Relaxed point defects in TiO2 (P21/c)

Each is one defect in a periodic cell, named by the atoms that it adds and removes. Nearby atoms may have rearranged, and its site needn't be the most stable one. Unless it was free, the lattice is the bulk crystal's, which may come from another functional.

One interstitial Ag atom (AgO64Ti32, charge +3), loosely relaxed in r2SCAN:
97
Lattice="-8.7467 0 -4.9613 1.7225 0 -9.9323 0.8612 -9.7329 -4.9661" pbc="T T T"
Ti -4.901 -9.609 -18.805
O -6.234 -8.184 -18.114
O -3.975 -8.566 -17.281
Ti -5.415 -7.515 -16.32
O -6.565 -8.866 -15.679
O -1.781 -8.884 -15.661
O -6.582 -4.001 -15.627
O -4.841 -6.095 -15.094
O -4.355 -8.447 -14.802
O -4.373 -3.597 -14.75
O 0.374 -8.464 -14.682
O -2.642 -5.672 -14.158
Ti -5.829 -9.503 -13.895
Ti -5.874 -4.587 -13.852
Ti -1.096 -9.495 -13.839
Ti -1.071 -4.566 -13.85
Ti -3.709 -7.035 -13.543
Ti -3.767 -2.205 -13.453
O -6.937 -8.133 -13.18
O -2.16 -8.101 -13.167
Ti 0.695 -7.057 -13.217
O -7.003 -3.263 -13.149
O -2.197 -3.271 -13.148
O -5.229 -6.064 -12.633
O -5.275 -1.211 -12.558
O -0.611 -5.966 -12.456
O -4.67 -8.601 -12.352
O -4.813 -3.705 -12.255
O 0.015 -3.66 -12.259
O -0.051 -8.504 -12.179
Ti -5.977 -7.512 -11.591
O -3.12 -6.466 -11.644
O 1.656 -6.436 -11.631
O -3.087 -1.592 -11.646
Ti -6.305 -2.688 -11.352
Ti -1.571 -7.533 -11.267
Ti -1.485 -2.675 -11.344
Ti -4.184 -5.073 -10.973
Ti -4.222 -0.244 -10.996
Ti 0.549 -5.065 -10.914
O -7.342 -8.96 -10.76
O -2.638 -8.896 -10.654
O -7.453 -4.008 -10.653
O -2.604 -4.017 -10.667
O -5.651 -6.107 -10.13
O -0.91 -1.253 -10.071
O -5.722 -1.236 -10.087
O -0.926 -6.121 -10.006
Ag -7.873 -7.283 -9.92
O -5.2 -8.472 -9.827
O -5.23 -3.583 -9.773
O -0.419 -3.601 -9.757
O -0.438 -8.473 -9.718
O -3.499 -5.683 -9.15
O -3.537 -0.818 -9.179
O 1.312 -0.827 -9.194
O 1.285 -5.703 -9.132
Ti -6.68 -4.548 -8.85
Ti -1.921 -9.477 -8.842
Ti -1.92 -4.592 -8.848
Ti 0.134 -7.053 -8.49
Ti -4.618 -7.038 -8.521
Ti -4.656 -2.159 -8.499
Ti 0.164 -2.147 -8.493
O -3.038 -8.124 -8.185
O -7.858 -3.265 -8.181
O -3.054 -3.243 -8.199
O -6.16 -6.046 -7.651
O -6.156 -1.175 -7.585
O -1.328 -1.13 -7.591
O -1.306 -6 -7.528
O -5.656 -3.672 -7.294
O -0.865 -3.625 -7.287
O -0.841 -8.521 -7.229
O -3.963 -6.443 -6.694
O 0.955 -6.384 -6.696
O -3.944 -1.564 -6.696
O 0.863 -1.572 -6.697
Ti -2.381 -7.53 -6.357
Ti -7.158 -2.678 -6.389
Ti -2.374 -2.63 -6.394
Ti -5.08 -5.091 -6.037
Ti -0.378 -4.959 -6.005
Ti -5.071 -0.269 -5.995
Ti -0.268 -0.25 -5.992
O -3.482 -3.986 -5.715
O -6.579 -1.248 -5.091
O -1.77 -1.238 -5.095
O -1.799 -6.1 -5.048
O -1.285 -3.588 -4.821
O -4.379 -0.85 -4.198
O 0.442 -0.835 -4.219
O 0.341 -5.605 -4.117
Ti -0.706 -2.156 -3.523
O -2.208 -1.162 -2.618
O -0.005 -1.569 -1.732
Ti -1.183 -0.287 -1.063

One interstitial Ag atom (AgO128Ti64, charge +1), loosely relaxed in r2SCAN:
193
Lattice="-7.8855 0 -9.9274 9.608 -9.7329 -0.0049 -9.608 -9.7329 0.0049" pbc="T T T"
O -10.08 -13.282 -9.809
O -5.252 -13.329 -9.763
O -14.807 -8.524 -9.808
O -10.044 -8.463 -9.778
O -5.237 -8.477 -9.791
O -0.457 -8.484 -9.75
O -10.031 -3.608 -9.779
O -5.233 -3.627 -9.781
Ag -7.458 -16.789 -9.541
O -3.482 -15.439 -9.201
O -13.116 -10.594 -9.192
O -3.523 -10.591 -9.203
O 1.315 -10.648 -9.244
O -8.344 -10.547 -9.179
O -8.324 -5.712 -9.197
O -3.519 -5.716 -9.198
O -8.583 -15.141 -8.987
Ti -11.544 -14.327 -8.9
Ti -16.306 -9.577 -8.88
Ti -11.525 -9.471 -8.892
Ti -6.729 -9.466 -8.884
Ti -1.953 -9.494 -8.888
Ti -11.517 -4.596 -8.873
Ti -6.732 -4.609 -8.887
Ti -6.775 -14.216 -8.823
Ti -4.604 -16.777 -8.538
Ti -9.497 -11.867 -8.507
Ti -4.661 -11.902 -8.506
Ti 0.146 -11.912 -8.516
Ti -9.463 -7.032 -8.512
Ti -4.664 -7.044 -8.524
Ti -4.644 -2.199 -8.514
Ti -0.077 -7.083 -8.376
O -12.671 -13.018 -8.201
O -3.067 -13.011 -8.199
O -7.844 -12.872 -8.198
O -12.668 -8.147 -8.203
O -7.867 -8.132 -8.214
O -3.077 -8.149 -8.203
O -7.871 -3.291 -8.186
O 1.601 -8.418 -8.027
O -6.156 -15.75 -7.668
O -10.97 -10.895 -7.609
O -6.146 -10.889 -7.604
O -1.338 -10.898 -7.615
O -10.956 -6.035 -7.603
O -6.151 -6.036 -7.632
O -1.441 -6.024 -7.563
O -6.138 -1.203 -7.609
O -5.681 -18.288 -7.312
O -10.463 -13.416 -7.312
O -5.689 -13.393 -7.28
O -0.866 -13.412 -7.296
O -10.479 -8.543 -7.295
O -5.666 -8.545 -7.319
O -0.924 -8.535 -7.259
O -5.666 -3.682 -7.298
O -3.96 -16.18 -6.726
O -8.78 -11.301 -6.692
O -3.947 -11.308 -6.71
O 0.863 -11.297 -6.716
O -3.976 -6.454 -6.706
O 0.816 -6.496 -6.696
O -8.752 -6.438 -6.716
O -3.942 -1.584 -6.712
Ti -11.955 -12.422 -6.394
Ti -7.179 -12.388 -6.377
Ti -2.365 -12.425 -6.401
Ti 2.433 -7.615 -6.369
Ti -11.965 -7.549 -6.393
Ti -7.157 -7.547 -6.421
Ti -2.414 -7.55 -6.358
Ti -7.163 -2.689 -6.393
Ti -5.098 -14.856 -6.042
Ti -0.291 -14.855 -6.034
Ti -9.907 -9.969 -6.024
Ti -5.095 -9.981 -6.04
Ti -0.292 -10.001 -6.009
Ti 4.532 -9.99 -6.035
Ti -5.094 -5.104 -6.045
Ti -0.284 -5.113 -6.017
O -8.296 -13.759 -5.743
O -3.507 -13.748 -5.722
O -13.104 -8.875 -5.717
O -8.294 -8.886 -5.744
O -3.516 -8.893 -5.715
O -8.311 -4.004 -5.708
O -3.486 -4.009 -5.726
O 1.274 -8.879 -5.639
O -6.583 -15.863 -5.155
O -6.565 -6.112 -5.163
O -1.786 -15.854 -5.126
O -11.385 -10.988 -5.126
O -6.592 -10.974 -5.127
O -1.779 -10.994 -5.129
O 3.034 -10.985 -5.138
O -1.779 -6.123 -5.109
O -6.091 -8.472 -4.859
O -1.307 -13.35 -4.81
O -6.106 -13.338 -4.813
O -10.905 -8.474 -4.808
O -1.315 -8.484 -4.797
O 3.504 -8.488 -4.823
O -6.102 -3.61 -4.816
O -1.282 -3.614 -4.826
O 0.426 -15.459 -4.251
O -4.387 -15.454 -4.244
O -9.179 -10.581 -4.231
O -4.389 -10.59 -4.226
O 0.423 -10.607 -4.217
O 5.234 -10.582 -4.238
O -4.359 -5.704 -4.247
O 0.428 -5.72 -4.232
Ti -7.571 -9.51 -3.969
Ti -7.585 -14.354 -3.923
Ti -2.801 -14.347 -3.922
Ti -12.392 -9.474 -3.91
Ti -2.784 -9.494 -3.908
Ti 2.016 -9.487 -3.895
Ti -7.597 -4.61 -3.931
Ti -2.771 -4.603 -3.918
Ti 4.098 -11.911 -3.553
Ti -5.468 -7.038 -3.607
Ti 4.088 -7.047 -3.558
Ti -0.708 -2.179 -3.556
Ti -0.733 -16.759 -3.544
Ti -5.522 -11.916 -3.544
Ti -0.715 -11.923 -3.54
Ti -0.717 -7.047 -3.54
O -8.723 -13.025 -3.254
O -8.703 -8.151 -3.291
O -3.903 -8.144 -3.255
O -3.925 -17.884 -3.239
O -3.93 -13.019 -3.237
O 0.87 -13.038 -3.22
O 0.871 -8.159 -3.22
O -3.922 -3.281 -3.241
O -6.98 -6.079 -2.719
O 2.599 -6.053 -2.664
O -2.197 -1.17 -2.654
O -2.219 -15.768 -2.639
O -7.016 -10.92 -2.645
O -2.206 -10.918 -2.644
O 2.593 -10.932 -2.646
O -2.203 -6.04 -2.643
O -6.451 -8.592 -2.409
O -1.723 -18.276 -2.319
O -6.53 -13.432 -2.335
O -1.732 -13.418 -2.326
O 3.074 -13.436 -2.335
O -1.726 -8.559 -2.324
O 3.076 -8.566 -2.342
O -1.722 -3.684 -2.341
O 0.016 -16.134 -1.792
O 4.8 -11.313 -1.758
O 4.792 -6.454 -1.758
O -4.785 -6.438 -1.779
O -0.007 -1.613 -1.769
O -4.812 -11.321 -1.742
O -0.011 -11.332 -1.731
O -0.006 -6.449 -1.746
Ti -7.87 -7.587 -1.642
Ti -3.229 -17.293 -1.429
Ti -8.02 -12.44 -1.445
Ti -3.229 -12.402 -1.436
Ti 1.59 -12.425 -1.431
Ti -3.207 -7.551 -1.436
Ti 1.585 -7.557 -1.438
Ti -3.203 -2.672 -1.439
Ti -1.191 -14.796 -1.055
Ti -1.139 -9.982 -1.061
Ti 3.648 -9.994 -1.075
Ti -5.894 -5.109 -1.088
Ti -1.147 -5.12 -1.067
Ti 3.652 -5.127 -1.072
Ti -1.124 -0.268 -1.085
Ti -5.942 -10.001 -1.05
O -4.366 -13.747 -0.76
O -9.098 -8.967 -0.839
O -4.358 -8.876 -0.762
O 0.447 -8.882 -0.757
O 5.241 -8.886 -0.763
O 0.448 -4.018 -0.762
O 0.442 -13.762 -0.724
O -4.345 -3.992 -0.748
O 2.294 -15.888 -0.265
O -2.659 -15.865 -0.153
O -7.428 -11.02 -0.157
O -2.651 -10.952 -0.166
O 2.158 -10.981 -0.166
O 6.971 -10.985 -0.174
O -2.639 -6.113 -0.165
O 2.167 -6.123 -0.179

One interstitial Ag atom (AgO128Ti64, charge +2, atomic moments summing to 0.9 μB), relaxed in r2SCAN:
193
Lattice="-7.8855 0 -9.9274 9.608 -9.7329 -0.0049 -9.608 -9.7329 0.0049" pbc="T T T"
Ag -7.866 -17.019 -9.916
O -10.061 -13.32 -9.794
O -5.246 -13.338 -9.769
O -14.828 -8.485 -9.811
O -10.047 -8.472 -9.76
O -5.24 -8.481 -9.785
O -10.039 -3.611 -9.767
O -5.236 -3.624 -9.775
O -0.491 -8.48 -9.717
O -3.509 -15.44 -9.178
O -13.124 -10.591 -9.177
O -8.334 -10.574 -9.175
O -3.534 -10.594 -9.194
O 1.297 -10.594 -9.206
O -8.329 -5.712 -9.181
O -3.529 -5.711 -9.181
O -8.461 -15.284 -9.044
Ti -11.564 -14.326 -8.89
Ti -16.273 -9.6 -8.872
Ti -11.527 -9.473 -8.87
Ti -6.732 -9.475 -8.876
Ti -1.976 -9.499 -8.872
Ti -11.523 -4.604 -8.858
Ti -6.739 -4.614 -8.877
Ti -6.73 -14.294 -8.844
Ti -4.638 -16.78 -8.528
Ti -9.475 -11.888 -8.492
Ti -4.667 -11.913 -8.499
Ti 0.141 -11.913 -8.502
Ti -9.465 -7.038 -8.497
Ti -4.673 -7.05 -8.513
Ti -4.646 -2.205 -8.5
Ti -0.138 -7.072 -8.28
O -12.676 -13.01 -8.191
O -7.861 -12.968 -8.187
O -3.068 -13.012 -8.191
O -12.677 -8.151 -8.192
O -7.874 -8.142 -8.202
O -3.078 -8.145 -8.184
O -7.873 -3.28 -8.188
O 1.647 -8.261 -8.109
O -6.181 -15.803 -7.651
O -10.961 -10.902 -7.597
O -6.156 -10.915 -7.6
O -1.342 -10.895 -7.602
O -10.963 -6.038 -7.589
O -6.157 -6.041 -7.621
O -6.148 -1.21 -7.599
O -1.472 -6.002 -7.523
O -5.687 -18.309 -7.318
O -10.471 -13.417 -7.299
O -5.68 -13.43 -7.287
O -0.866 -13.413 -7.289
O -5.671 -8.561 -7.313
O -10.484 -8.548 -7.279
O -5.671 -3.684 -7.293
O -0.924 -8.529 -7.23
O -3.973 -16.19 -6.711
O -8.769 -11.317 -6.691
O -3.956 -11.321 -6.7
O 0.855 -11.308 -6.703
O -3.992 -6.462 -6.682
O 0.791 -6.469 -6.664
O -8.758 -6.445 -6.702
O -3.949 -1.581 -6.699
Ti -7.154 -17.297 -6.377
Ti -11.96 -12.416 -6.383
Ti -7.175 -12.417 -6.384
Ti -2.368 -12.426 -6.392
Ti -11.972 -7.552 -6.388
Ti -7.161 -7.552 -6.411
Ti -7.168 -2.69 -6.386
Ti -2.441 -7.556 -6.323
Ti -5.098 -14.861 -6.027
Ti -0.298 -14.859 -6.026
Ti -9.903 -9.982 -6.018
Ti -5.11 -9.998 -6.03
Ti -0.283 -10 -5.995
Ti 4.528 -9.989 -6.018
Ti -5.1 -5.098 -6.035
Ti -0.308 -5.092 -5.972
O -8.31 -13.753 -5.711
O -3.508 -13.757 -5.713
O -13.105 -8.876 -5.7
O -8.302 -8.891 -5.73
O -3.525 -8.906 -5.701
O 1.295 -8.874 -5.694
O -8.313 -4.01 -5.706
O -3.488 -4.008 -5.714
O -6.564 -6.114 -5.152
O -6.592 -15.852 -5.135
O -1.792 -15.86 -5.112
O -11.387 -10.988 -5.113
O -6.599 -10.988 -5.119
O -1.781 -10.994 -5.117
O 3.031 -10.981 -5.13
O -1.793 -6.125 -5.073
O -6.093 -8.474 -4.857
O -1.309 -13.352 -4.803
O -6.109 -13.343 -4.81
O -10.904 -8.479 -4.789
O -1.321 -8.485 -4.779
O 3.512 -8.472 -4.822
O -6.106 -3.605 -4.811
O -1.288 -3.609 -4.808
O -4.391 -15.456 -4.225
O 0.426 -15.461 -4.239
O -9.184 -10.58 -4.213
O -4.399 -10.591 -4.214
O 0.426 -10.59 -4.221
O 5.229 -10.575 -4.221
O -4.36 -5.693 -4.229
O 0.415 -5.707 -4.198
Ti -7.576 -9.512 -3.96
Ti -7.593 -14.349 -3.905
Ti -2.808 -14.343 -3.916
Ti -12.397 -9.472 -3.897
Ti -2.786 -9.502 -3.895
Ti 2.02 -9.474 -3.907
Ti -7.605 -4.601 -3.933
Ti -2.775 -4.601 -3.899
Ti -0.736 -16.768 -3.55
Ti -5.443 -7.043 -3.608
Ti -5.534 -11.917 -3.54
Ti -0.719 -11.909 -3.542
Ti 4.09 -11.907 -3.542
Ti -0.725 -7.047 -3.519
Ti 4.084 -7.047 -3.54
Ti -0.713 -2.18 -3.543
O -8.679 -8.134 -3.262
O -3.915 -17.875 -3.219
O -8.727 -13.014 -3.231
O -3.938 -13.019 -3.229
O 0.865 -13.026 -3.228
O 0.872 -8.154 -3.228
O -3.893 -8.137 -3.248
O -3.93 -3.279 -3.228
O -6.963 -6.074 -2.701
O -2.203 -15.756 -2.614
O -7.024 -10.916 -2.624
O -2.215 -10.915 -2.635
O 2.588 -10.921 -2.644
O 2.597 -6.051 -2.65
O -2.214 -6.038 -2.616
O -2.207 -1.167 -2.639
O -6.411 -8.601 -2.409
O -1.706 -18.26 -2.28
O -6.534 -13.43 -2.326
O -1.739 -13.391 -2.328
O 3.064 -13.44 -2.331
O -1.729 -8.558 -2.309
O 3.076 -8.562 -2.34
O -1.729 -3.682 -2.328
O 0.068 -16.069 -1.82
O -4.818 -11.323 -1.731
O -0.014 -11.321 -1.74
O 4.789 -11.321 -1.742
Ti -7.747 -7.534 -1.658
O -4.807 -6.455 -1.747
O -0.013 -6.457 -1.727
O 4.79 -6.449 -1.737
O -0.025 -1.623 -1.74
Ti -3.248 -17.287 -1.403
Ti -8.021 -12.442 -1.431
Ti -3.24 -12.396 -1.427
Ti 1.581 -12.421 -1.43
Ti 1.579 -7.561 -1.431
Ti -3.212 -7.55 -1.417
Ti -3.219 -2.685 -1.429
Ti 3.699 -14.835 -1.061
Ti -1.221 -14.734 -1.053
Ti -1.147 -9.985 -1.051
Ti 3.636 -9.996 -1.07
Ti 8.45 -10.031 -1.085
Ti -1.154 -5.124 -1.052
Ti 3.641 -5.126 -1.059
Ti -5.929 -10.007 -1.031
O -9.041 -9.036 -0.868
O 5.231 -8.893 -0.756
O 0.447 -4.024 -0.753
O -4.37 -13.743 -0.747
O 0.425 -13.738 -0.723
O -4.356 -8.888 -0.748
O 0.443 -8.888 -0.748
O -4.352 -4.005 -0.735
O 2.216 -15.856 -0.219
O -2.65 -10.974 -0.153
O 2.152 -10.988 -0.161
O 6.969 -10.994 -0.162
O 2.161 -6.126 -0.168
O -2.663 -15.85 -0.115
O -7.436 -11.011 -0.128
O -2.646 -6.119 -0.145
